Relaxed structures from a DFT study of these cases:
- Cu in place of one Ta atom 0.6 Å below the N-terminated ε-TaN(10-11) surface
- Cu in place of one Ta atom 0.9 Å below the N-terminated ε-TaN(10-11) surface
- Cu in place of one Ta atom 3.3 Å below the N-terminated ε-TaN(10-11) surface
- Cu in place of one Ta atom 3.7 Å below the N-terminated ε-TaN(10-11) surface

They can include metastable forms, forms that only their symmetry keeps from distorting, and reference structures, such as a clean host or a free molecule. Many lattices were held, and may come from another functional. Learned potentials proposed many of the starting structures, and made any amorphous part.

A slab (1 Cu, 45 N and 44 Ta atoms), relaxed in rev-vdW-DF2 with the first 33 atoms held:
90
Lattice="9.488 0 0 -3.4012 8.8574 0 0 0 25.2" pbc="T T F"
N 0.359 2.33 5.5
N 5.551 5.282 5.5
N 1.255 8.235 5.5
Ta 6.535 0.306 6.053
Ta 2.239 3.258 6.053
Ta -2.057 6.211 6.053
Ta 0.359 0.523 6.462
N 7.238 2.316 6.462
Ta 5.551 3.475 6.462
N 2.942 5.268 6.462
Ta 1.254 6.428 6.462
N -1.355 8.221 6.462
Ta 3.671 0.74 6.87
Ta -0.625 3.692 6.87
Ta 4.566 6.645 6.87
N 3.864 2.828 7.423
N -0.433 5.78 7.423
N 4.759 8.732 7.423
N 5.551 0.68 7.949
N 1.254 3.633 7.949
N 6.446 6.585 7.949
Ta 7.431 1.608 8.502
Ta 3.134 4.561 8.502
Ta -1.162 7.513 8.502
N 2.942 0.666 8.91
Ta 1.254 1.825 8.91
N -1.355 3.619 8.91
Ta 6.446 4.778 8.91
N 3.837 6.571 8.91
Ta 2.15 7.73 8.91
Ta 4.566 2.043 9.318
Ta 0.27 4.995 9.318
Ta 5.462 7.948 9.318
N -0.432 1.182 9.874
N 4.766 4.13 9.881
N 0.467 7.082 9.875
N 6.445 1.985 10.409
N 2.15 4.929 10.402
N -2.146 7.884 10.401
Ta -0.263 8.818 10.946
Ta 8.323 2.919 10.959
Ta 4.036 5.865 10.953
Ta 6.447 0.176 11.354
N 3.842 1.97 11.364
Ta 2.154 3.124 11.356
N -0.461 4.926 11.37
Ta -2.147 6.08 11.359
N 4.731 7.879 11.358
Ta 0.27 0.399 11.764
Ta 5.47 3.356 11.798
Ta 1.17 6.295 11.77
N 0.464 2.495 12.323
N 5.666 5.439 12.341
N 1.366 8.384 12.316
N 2.157 0.329 12.832
N 3.045 6.228 12.837
N 7.344 3.3 12.878
Ta 4.038 1.256 13.41
Ta -0.271 4.224 13.439
Ta 4.925 7.18 13.407
N 9.039 0.315 13.804
Ta 7.36 1.479 13.811
N 4.742 3.272 13.83
Ta 3.045 4.418 13.794
N 0.435 6.21 13.798
Ta -1.248 7.384 13.791
Ta 1.167 1.682 14.207
Ta 2.066 7.586 14.221
Ta 6.355 4.687 14.307
N 6.524 6.774 14.697
N 5.667 0.816 14.757
N 1.366 3.772 14.757
N 3.036 1.574 15.268
N 3.974 7.494 15.323
N -1.224 4.535 15.401
Ta 0.755 5.549 15.85
Ta 4.917 2.6 15.906
Ta 5.945 8.502 15.896
N 0.436 1.647 16.242
Ta 8.172 2.66 16.21
N 5.457 4.546 16.218
Ta 3.852 5.618 16.2
Ta -0.382 8.604 16.232
N 1.375 7.528 16.294
Cu -1.768 6.178 16.43
Ta 6.373 0.111 16.563
Ta 2.089 3.019 16.561
N 6.518 2.009 17.12
N 2.224 4.905 17.149
N -2.007 7.978 17.113

A slab (1 Cu, 45 N and 44 Ta atoms), relaxed in rev-vdW-DF2 with the first 33 atoms held:
90
Lattice="9.488 0 0 -3.4012 8.8574 0 0 0 25.2" pbc="T T F"
N 0.359 2.33 5.5
N 5.551 5.282 5.5
N 1.255 8.235 5.5
Ta 6.535 0.306 6.053
Ta 2.239 3.258 6.053
Ta -2.057 6.211 6.053
Ta 0.359 0.523 6.462
N 7.238 2.316 6.462
Ta 5.551 3.475 6.462
N 2.942 5.268 6.462
Ta 1.254 6.428 6.462
N -1.355 8.221 6.462
Ta 3.671 0.74 6.87
Ta -0.625 3.692 6.87
Ta 4.566 6.645 6.87
N 3.864 2.828 7.423
N -0.433 5.78 7.423
N 4.759 8.732 7.423
N 5.551 0.68 7.949
N 1.254 3.633 7.949
N 6.446 6.585 7.949
Ta 7.431 1.608 8.502
Ta 3.134 4.561 8.502
Ta -1.162 7.513 8.502
N 2.942 0.666 8.91
Ta 1.254 1.825 8.91
N -1.355 3.619 8.91
Ta 6.446 4.778 8.91
N 3.837 6.571 8.91
Ta 2.15 7.73 8.91
Ta 4.566 2.043 9.318
Ta 0.27 4.995 9.318
Ta 5.462 7.948 9.318
N -0.432 1.182 9.873
N 4.766 4.129 9.883
N 0.467 7.083 9.874
N 6.443 1.985 10.41
N 2.15 4.928 10.402
N -2.145 7.883 10.4
Ta -0.262 8.82 10.949
Ta 8.324 2.917 10.958
Ta 4.034 5.863 10.952
Ta 6.444 0.176 11.354
N 3.843 1.972 11.371
Ta 2.156 3.125 11.359
N -0.46 4.924 11.365
Ta -2.148 6.077 11.354
N 4.728 7.879 11.353
Ta 0.271 0.397 11.763
Ta 5.469 3.358 11.806
Ta 1.168 6.296 11.768
N 0.469 2.486 12.32
N 5.667 5.439 12.34
N 1.363 8.388 12.318
N 2.159 0.324 12.836
N 3.04 6.23 12.84
N 7.348 3.294 12.873
Ta 4.036 1.262 13.424
Ta -0.262 4.208 13.43
Ta 4.922 7.178 13.395
N 9.039 0.31 13.801
Ta 7.359 1.473 13.807
N 4.752 3.287 13.849
Ta 3.05 4.425 13.81
N 0.43 6.209 13.79
Ta -1.255 7.378 13.8
Ta 1.172 1.671 14.213
Ta 2.055 7.591 14.222
Ta 6.394 4.7 14.31
N 6.517 6.769 14.663
N 5.66 0.828 14.763
N 1.367 3.766 14.756
N 3.038 1.564 15.294
N 3.95 7.503 15.31
N -1.203 4.522 15.354
Ta 0.708 5.555 15.829
Ta 4.93 2.624 15.915
Ta 5.921 8.482 15.886
Ta 8.189 2.669 16.188
Ta 3.826 5.649 16.23
Ta -0.45 8.558 16.242
N 0.447 1.629 16.252
N 5.497 4.607 16.292
N 1.33 7.533 16.281
Ta 6.365 0.122 16.559
Ta 2.08 3.028 16.561
Cu 6.614 6.088 16.961
N 6.53 2.026 17.108
N 2.184 4.924 17.14
N -2.051 7.833 17.087

A slab (1 Cu, 45 N and 44 Ta atoms), relaxed in rev-vdW-DF2 with the first 33 atoms held:
90
Lattice="9.488 0 0 -3.4012 8.8574 0 0 0 25.2" pbc="T T F"
N 0.359 2.33 5.5
N 5.551 5.282 5.5
N 1.255 8.235 5.5
Ta 6.535 0.306 6.053
Ta 2.239 3.258 6.053
Ta -2.057 6.211 6.053
Ta 0.359 0.523 6.462
N 7.238 2.316 6.462
Ta 5.551 3.475 6.462
N 2.942 5.268 6.462
Ta 1.254 6.428 6.462
N -1.355 8.221 6.462
Ta 3.671 0.74 6.87
Ta -0.625 3.692 6.87
Ta 4.566 6.645 6.87
N 3.864 2.828 7.423
N -0.433 5.78 7.423
N 4.759 8.732 7.423
N 5.551 0.68 7.949
N 1.254 3.633 7.949
N 6.446 6.585 7.949
Ta 7.431 1.608 8.502
Ta 3.134 4.561 8.502
Ta -1.162 7.513 8.502
N 2.942 0.666 8.91
Ta 1.254 1.825 8.91
N -1.355 3.619 8.91
Ta 6.446 4.778 8.91
N 3.837 6.571 8.91
Ta 2.15 7.73 8.91
Ta 4.566 2.043 9.318
Ta 0.27 4.995 9.318
Ta 5.462 7.948 9.318
N -0.429 1.179 9.876
N 4.764 4.132 9.878
N 0.467 7.084 9.88
N 6.445 1.981 10.406
N 2.15 4.932 10.407
N -2.144 7.886 10.402
Ta 8.33 2.916 10.952
Ta 4.032 5.87 10.951
Ta -0.266 8.823 10.952
Ta 6.442 0.171 11.351
N 3.837 1.972 11.371
Ta 2.154 3.126 11.359
N -0.452 4.92 11.372
Ta -2.134 6.086 11.371
N 4.732 7.88 11.365
Ta 0.277 0.399 11.77
Ta 5.464 3.352 11.776
Ta 1.166 6.296 11.782
N 0.475 2.484 12.33
N 5.659 5.441 12.32
N 1.359 8.388 12.312
N 7.349 3.284 12.846
N 3.055 6.237 12.848
N 2.159 0.33 12.868
Ta 4.033 1.259 13.426
Ta -0.257 4.207 13.431
Ta 4.945 7.173 13.412
N 9.039 0.321 13.779
Ta 7.354 1.475 13.803
N 4.735 3.277 13.81
Ta 3.041 4.435 13.819
N 0.44 6.219 13.828
Ta -1.255 7.368 13.78
Ta 1.16 1.688 14.247
Ta 6.362 4.652 14.217
Ta 2.073 7.589 14.219
N 5.656 0.822 14.736
N 1.346 3.787 14.781
N 6.558 6.749 14.764
N 3.072 1.632 15.341
N -1.257 4.52 15.296
N 3.966 7.508 15.299
Ta 4.908 2.675 15.868
Ta 0.615 5.656 15.927
Cu -0.193 8.553 15.917
Ta 5.81 8.592 15.95
Ta 8.113 2.679 16.219
Ta 3.796 5.638 16.237
N 0.398 1.671 16.305
N 5.59 4.668 16.277
N 1.475 7.521 16.36
Ta 6.344 0.103 16.52
Ta 2.076 3.068 16.549
Ta -2.305 6.055 16.576
N 6.431 2.017 17.122
N 2.167 4.952 17.158
N 6.364 7.531 17.471

A slab (1 Cu, 45 N and 44 Ta atoms), relaxed in rev-vdW-DF2 with the first 33 atoms held:
90
Lattice="9.488 0 0 -3.4012 8.8574 0 0 0 25.2" pbc="T T F"
N 0.359 2.33 5.5
N 5.551 5.282 5.5
N 1.255 8.235 5.5
Ta 6.535 0.306 6.053
Ta 2.239 3.258 6.053
Ta -2.057 6.211 6.053
Ta 0.359 0.523 6.462
N 7.238 2.316 6.462
Ta 5.551 3.475 6.462
N 2.942 5.268 6.462
Ta 1.254 6.428 6.462
N -1.355 8.221 6.462
Ta 3.671 0.74 6.87
Ta -0.625 3.692 6.87
Ta 4.566 6.645 6.87
N 3.864 2.828 7.423
N -0.433 5.78 7.423
N 4.759 8.732 7.423
N 5.551 0.68 7.949
N 1.254 3.633 7.949
N 6.446 6.585 7.949
Ta 7.431 1.608 8.502
Ta 3.134 4.561 8.502
Ta -1.162 7.513 8.502
N 2.942 0.666 8.91
Ta 1.254 1.825 8.91
N -1.355 3.619 8.91
Ta 6.446 4.778 8.91
N 3.837 6.571 8.91
Ta 2.15 7.73 8.91
Ta 4.566 2.043 9.318
Ta 0.27 4.995 9.318
Ta 5.462 7.948 9.318
N -0.428 1.179 9.876
N 4.761 4.13 9.876
N 0.466 7.081 9.868
N 6.445 1.977 10.404
N 2.15 4.928 10.404
N -2.143 7.88 10.422
Ta 8.328 2.916 10.949
Ta 4.033 5.868 10.949
Ta -0.271 8.819 10.954
Ta -2.152 6.069 11.344
Ta 6.438 0.17 11.358
N 3.84 1.97 11.359
Ta 2.153 3.12 11.357
N -0.458 4.934 11.377
N 4.727 7.878 11.357
Ta 0.276 0.394 11.774
Ta 5.464 3.352 11.771
Ta 1.172 6.296 11.777
N 0.462 2.49 12.312
N 5.664 5.448 12.324
N 1.349 8.384 12.32
N 7.342 3.278 12.836
N 3.056 6.24 12.843
N 2.151 0.315 12.858
Ta 4.024 1.261 13.399
Ta -0.262 4.221 13.416
Ta 4.933 7.171 13.413
N 9.041 0.313 13.807
Ta 7.356 1.472 13.794
N 4.731 3.261 13.805
Ta 3.054 4.431 13.796
N 0.443 6.211 13.806
Cu -1.169 7.432 13.898
Ta 1.167 1.689 14.197
Ta 6.349 4.635 14.217
Ta 2.062 7.601 14.211
N 1.362 3.777 14.745
N 5.658 0.843 14.751
N 6.558 6.742 14.755
N 3.027 1.561 15.274
N -1.257 4.572 15.289
N 3.932 7.506 15.283
Ta 0.671 5.612 15.845
Ta 4.946 2.628 15.88
Ta 5.835 8.583 15.889
Ta 8.172 2.715 16.207
Ta 3.893 5.653 16.214
N 0.431 1.685 16.273
N 5.621 4.602 16.28
N 1.317 7.603 16.257
Ta -0.385 8.66 16.315
Ta 6.392 0.135 16.54
Ta 2.078 3.066 16.543
Ta -2.251 6.057 16.478
N 6.536 2.034 17.104
N 2.224 4.98 17.075
N -2.075 7.955 17.079

A slab (1 Cu, 45 N and 44 Ta atoms), relaxed in rev-vdW-DF2 with the first 33 atoms held:
90
Lattice="9.488 0 0 -3.4012 8.8574 0 0 0 25.2" pbc="T T F"
N 0.359 2.33 5.5
N 5.551 5.282 5.5
N 1.255 8.235 5.5
Ta 6.535 0.306 6.053
Ta 2.239 3.258 6.053
Ta -2.057 6.211 6.053
Ta 0.359 0.523 6.462
N 7.238 2.316 6.462
Ta 5.551 3.475 6.462
N 2.942 5.268 6.462
Ta 1.254 6.428 6.462
N -1.355 8.221 6.462
Ta 3.671 0.74 6.87
Ta -0.625 3.692 6.87
Ta 4.566 6.645 6.87
N 3.864 2.828 7.423
N -0.433 5.78 7.423
N 4.759 8.732 7.423
N 5.551 0.68 7.949
N 1.254 3.633 7.949
N 6.446 6.585 7.949
Ta 7.431 1.608 8.502
Ta 3.134 4.561 8.502
Ta -1.162 7.513 8.502
N 2.942 0.666 8.91
Ta 1.254 1.825 8.91
N -1.355 3.619 8.91
Ta 6.446 4.778 8.91
N 3.837 6.571 8.91
Ta 2.15 7.73 8.91
Ta 4.566 2.043 9.318
Ta 0.27 4.995 9.318
Ta 5.462 7.948 9.318
N -0.433 1.18 9.872
N 4.764 4.131 9.874
N 0.466 7.085 9.877
N 6.442 1.979 10.412
N 2.151 4.914 10.398
N -2.148 7.885 10.406
Ta 8.325 2.912 10.95
Ta 4.032 5.859 10.949
Ta -0.252 8.838 10.995
N 3.846 1.977 11.305
Ta -2.15 6.075 11.349
Ta 6.43 0.169 11.362
Ta 2.168 3.108 11.361
N -0.466 4.918 11.363
N 4.718 7.873 11.358
Ta 0.252 0.396 11.779
Ta 5.429 3.321 11.795
Ta 1.174 6.285 11.77
N 0.475 2.479 12.331
N 5.655 5.442 12.315
N 1.371 8.335 12.293
N 2.093 0.32 12.831
N 7.337 3.283 12.835
N 3.05 6.231 12.851
Ta -0.261 4.21 13.412
Ta 4.918 7.172 13.411
Cu 3.856 1.207 13.608
N 9.025 0.33 13.828
Ta 7.347 1.482 13.813
N 4.766 3.286 13.81
Ta 3.075 4.417 13.798
N 0.435 6.227 13.804
Ta -1.256 7.396 13.805
Ta 1.178 1.663 14.244
Ta 6.364 4.66 14.205
Ta 2.05 7.641 14.192
N 6.54 6.748 14.749
N 5.683 0.819 14.78
N 1.366 3.768 14.752
N -1.247 4.553 15.297
N 3.926 7.493 15.29
N 3.044 1.616 15.585
Ta 4.95 2.651 15.824
Ta 0.639 5.622 15.875
Ta 5.827 8.545 15.897
Ta 8.148 2.704 16.227
Ta 3.875 5.648 16.218
N 1.317 7.615 16.245
Ta -0.466 8.565 16.239
N 0.387 1.684 16.289
N 5.629 4.628 16.267
Ta -2.227 6.037 16.541
Ta 6.387 0.114 16.551
Ta 2.011 3.125 16.574
N 6.477 2.014 17.108
N 2.211 5.034 17.114
N -2.114 7.92 17.153
